Relaxed structures: monolayer ZrSe2 on Ru(0001)

The learned potential PET-MAD placed the sheet on the contact. DFT then relaxed the sheet and the contact's outer planes.

The sheet on a slab of the contact (Ru65Se14Zr7), relaxed in r2SCAN+rVV10:
86
Lattice="-1.8962 9.8527 0 -7.5846 -6.5685 0 0 0 27.7993" pbc="T T F"
Ru -5.98 -4.295 7.038
Ru -4.376 -2.021 7.038
Ru -7.147 -1.768 7.038
Ru 0 0 7.038
Ru -2.771 0.253 7.038
Ru -5.543 0.505 7.038
Ru -8.314 0.758 7.038
Ru -1.167 2.526 7.038
Ru -3.938 2.779 7.038
Ru -6.71 3.032 7.038
Ru -2.334 5.053 7.038
Ru -5.105 5.305 7.038
Ru -3.501 7.579 7.038
Ru -7.439 -4.969 9.036
Ru -5.834 -2.695 9.036
Ru -1.459 -0.674 9.036
Ru -4.23 -0.421 9.036
Ru -7.001 -0.168 9.036
Ru -2.625 1.853 9.036
Ru -5.397 2.105 9.036
Ru -8.168 2.358 9.036
Ru -1.021 4.126 9.036
Ru -3.792 4.379 9.036
Ru -6.564 4.632 9.036
Ru -2.188 6.653 9.036
Ru -4.959 6.905 9.036
Ru -5.98 -4.295 11.147
Ru -4.376 -2.021 11.147
Ru -7.147 -1.768 11.147
Ru 0 0 11.147
Ru -2.771 0.253 11.147
Ru -5.543 0.505 11.147
Ru -8.314 0.758 11.147
Ru -1.167 2.526 11.147
Ru -3.938 2.779 11.147
Ru -6.71 3.032 11.147
Ru -2.334 5.053 11.147
Ru -5.105 5.305 11.147
Ru -3.501 7.579 11.147
Ru -7.439 -4.969 13.256
Ru -5.834 -2.695 13.256
Ru -1.459 -0.674 13.256
Ru -4.23 -0.421 13.256
Ru -7.001 -0.168 13.256
Ru -2.625 1.853 13.256
Ru -5.397 2.105 13.256
Ru -8.168 2.358 13.256
Ru -1.021 4.126 13.256
Ru -3.792 4.379 13.256
Ru -6.564 4.632 13.256
Ru -2.188 6.653 13.256
Ru -4.959 6.905 13.256
Ru -2.334 5.052 15.231
Ru -7.58 -6.565 15.271
Ru -5.98 -4.3 15.271
Ru -4.367 -2.036 15.259
Ru -7.174 -1.765 15.255
Ru -2.763 0.268 15.259
Ru -5.56 0.505 15.259
Ru -8.344 0.721 15.27
Ru -1.184 2.571 15.27
Ru -3.921 2.801 15.256
Ru -6.714 3.034 15.271
Ru -5.058 5.297 15.27
Ru -3.491 7.553 15.256
Se -7.932 -2.738 17.447
Se -4.391 3.943 17.446
Se -2.269 7.388 17.447
Se -8.024 3.959 17.453
Se -4.302 -2.478 17.682
Se -2.416 0.549 17.682
Se -5.981 0.669 17.682
Zr -8.04 -0.472 19.008
Zr -2.375 2.904 19.005
Zr -4.179 6.162 19.005
Zr -6.098 -3.754 19.23
Zr -6.186 2.863 19.23
Zr -2.308 9.484 19.229
Zr -4.233 -0.42 19.47
Se -2.337 5.054 20.596
Se -8.04 1.667 20.687
Se -0.522 1.835 20.686
Se -6.031 5.092 20.687
Se -6.249 -1.552 20.763
Se -2.244 -1.601 20.762
Se -4.204 1.893 20.762

The sheet on a slab of the contact (Ru78Se14Zr7), relaxed in r2SCAN+rVV10:
99
Lattice="-1.8962 9.8527 0 -7.5846 -6.5685 0 0 0 29.907" pbc="T T F"
Ru -7.439 -4.969 7.055
Ru -5.834 -2.695 7.055
Ru -1.459 -0.674 7.055
Ru -4.23 -0.421 7.055
Ru -7.001 -0.168 7.055
Ru -2.625 1.853 7.055
Ru -5.397 2.105 7.055
Ru -8.168 2.358 7.055
Ru -1.021 4.126 7.055
Ru -3.792 4.379 7.055
Ru -6.564 4.632 7.055
Ru -2.188 6.653 7.055
Ru -4.959 6.905 7.055
Ru -5.98 -4.295 9.051
Ru -4.376 -2.021 9.051
Ru -7.147 -1.768 9.051
Ru 0 0 9.051
Ru -2.771 0.253 9.051
Ru -5.543 0.505 9.051
Ru -8.314 0.758 9.051
Ru -1.167 2.526 9.051
Ru -3.938 2.779 9.051
Ru -6.71 3.032 9.051
Ru -2.334 5.053 9.051
Ru -5.105 5.305 9.051
Ru -3.501 7.579 9.051
Ru -7.439 -4.969 11.145
Ru -5.834 -2.695 11.145
Ru -1.459 -0.674 11.145
Ru -4.23 -0.421 11.145
Ru -7.001 -0.168 11.145
Ru -2.625 1.853 11.145
Ru -5.397 2.105 11.145
Ru -8.168 2.358 11.145
Ru -1.021 4.126 11.145
Ru -3.792 4.379 11.145
Ru -6.564 4.632 11.145
Ru -2.188 6.653 11.145
Ru -4.959 6.905 11.145
Ru -5.98 -4.295 13.255
Ru -4.376 -2.021 13.255
Ru -7.147 -1.768 13.255
Ru 0 0 13.255
Ru -2.771 0.253 13.255
Ru -5.543 0.505 13.255
Ru -8.314 0.758 13.255
Ru -1.167 2.526 13.255
Ru -3.938 2.779 13.255
Ru -6.71 3.032 13.255
Ru -2.334 5.053 13.255
Ru -5.105 5.305 13.255
Ru -3.501 7.579 13.255
Ru -7.439 -4.969 15.35
Ru -5.834 -2.695 15.35
Ru -1.459 -0.674 15.35
Ru -4.23 -0.421 15.35
Ru -7.001 -0.168 15.35
Ru -2.625 1.853 15.35
Ru -5.397 2.105 15.35
Ru -8.168 2.358 15.35
Ru -1.021 4.126 15.35
Ru -3.792 4.379 15.35
Ru -6.564 4.632 15.35
Ru -2.188 6.653 15.35
Ru -4.959 6.905 15.35
Ru -5.97 -4.271 17.339
Ru -4.376 -2.022 17.317
Ru -0.019 0.001 17.345
Ru -5.528 0.485 17.339
Ru -8.305 0.741 17.345
Ru -6.7 3.048 17.345
Ru -3.526 7.576 17.338
Ru -7.103 -1.777 17.354
Ru -2.801 0.218 17.355
Ru -1.17 2.533 17.355
Ru -3.931 2.779 17.355
Ru -2.337 5.047 17.355
Ru -5.121 5.348 17.355
Se -6.426 -3.132 19.544
Se -4.318 0.314 19.546
Se -4.284 6.622 19.546
Se -2.481 3.457 19.557
Se -0.446 0.165 19.773
Se -8.234 0.299 19.774
Se -6.351 3.338 19.773
Zr -2.504 -0.959 21.118
Zr -6.23 -0.921 21.114
Zr -6.297 5.685 21.113
Zr -0.636 2.35 21.329
Zr -4.364 2.412 21.329
Zr -2.445 5.609 21.33
Zr -8.17 2.363 21.554
Se -4.379 -2.017 22.705
Se -8.082 -1.989 22.793
Se -2.501 1.179 22.793
Se -4.446 4.614 22.792
Se -6.242 -5.183 22.859
Se -6.188 1.182 22.859
Se -2.599 7.804 22.86
